Relaxed structures: Pmn21 AgCu2PS4(010) on P21/c HfO2(111)

2 cells of AgCu2PS4(010) on 2 of HfO2(111), with [100] along [10-1]; the film is strained by +4.4% and +0.0% in the plane and −2.3% along its normal. The learned potential PET-MAD placed the film on the substrate, for up to three pairs of terminations. DFT then relaxed up to 6 Å on each side of the interface, with the rest of the substrate held and the rest of the film rigid, and the same atoms of each slab alone.

The strained slab of Pmn21 AgCu2PS4(010) alone (12 Ag, 24 Cu, 12 P and 48 S atoms), relaxed in r2SCAN+rVV10:
96
Lattice="4.1785 6.7073 0 -10.3369 6.7073 0 0 0 30.24" pbc="T T F"
S -0.853 2.493 6.984
S -6.024 5.845 6.981
S 1.476 6.322 6.973
S -3.694 9.672 6.975
S -0.394 9.578 7.456
S -5.562 12.932 7.457
Cu -2.555 3.766 7.668
Cu -7.723 7.12 7.667
Cu -0.367 7.378 7.669
Cu -5.535 10.732 7.669
P 3.019 7.361 7.845
P -2.151 10.713 7.845
Ag 0.999 4.014 8.085
Ag -4.174 7.36 8.085
S -2.067 5.937 8.157
S -7.235 9.291 8.157
S 2.661 7.579 9.905
Ag 0.53 8.998 9.864
S -2.507 10.934 9.905
Ag -4.638 12.352 9.864
P -1.621 5.658 10.177
P -6.79 9.012 10.176
S 0.108 4.533 10.446
S -5.06 7.888 10.446
Cu -0.071 2.306 10.947
Cu 2.041 5.643 10.946
Cu -5.239 5.66 10.947
Cu -3.127 8.998 10.947
S -3.195 4.618 11.047
S -1.353 7.537 11.037
S -8.364 7.972 11.047
S -6.521 10.891 11.037
S -0.881 2.492 13.105
S -6.05 5.846 13.105
S 1.485 6.305 13.104
S -3.683 9.659 13.104
Cu -2.649 3.985 13.197
Cu -7.817 7.338 13.197
Cu -0.572 7.333 13.193
Cu -5.741 10.687 13.193
S -0.357 9.551 13.75
S -5.525 12.905 13.75
P 3.069 7.326 13.981
P -2.099 10.679 13.981
Ag 1.029 3.954 14.168
Ag -4.139 7.308 14.168
S -2.025 5.919 14.253
S -7.194 9.272 14.253
S 2.649 7.593 15.997
S -2.52 10.946 15.997
Ag 0.537 8.981 16.08
Ag -4.631 12.335 16.08
P -1.608 5.652 16.269
P -6.776 9.006 16.269
S 0.133 4.523 16.501
S -5.035 7.877 16.501
Cu -0.08 2.306 17.054
S -3.19 4.631 17.149
Cu -5.249 5.66 17.054
Cu 2.024 5.658 17.054
S -1.377 7.526 17.144
S -8.358 7.984 17.149
Cu -3.144 9.011 17.054
S -6.546 10.88 17.144
S -0.876 2.511 19.204
S -6.044 5.865 19.204
S 1.469 6.308 19.193
S -3.7 9.662 19.193
Cu -2.648 3.987 19.309
Cu -7.817 7.341 19.309
Cu -0.587 7.335 19.308
Cu -5.755 10.689 19.308
S -0.391 9.562 19.79
S -5.56 12.916 19.79
P 3.051 7.338 20.059
P -2.118 10.692 20.059
Ag 1.025 3.973 20.375
S -2.017 5.907 20.35
Ag -4.143 7.327 20.375
S -7.185 9.26 20.35
S 2.613 7.608 22.079
Ag 0.511 9.04 22.147
S -2.555 10.962 22.079
Ag -4.658 12.393 22.147
P -1.645 5.68 22.417
P -6.814 9.034 22.417
Cu 0.128 2.348 22.554
Cu 2.125 5.442 22.56
Cu -5.04 5.701 22.554
Cu -3.043 8.796 22.56
S 0.097 4.553 22.818
S -5.071 7.906 22.818
S -3.199 4.651 23.273
S -1.355 7.523 23.271
S -8.367 8.005 23.273
S -6.523 10.876 23.271
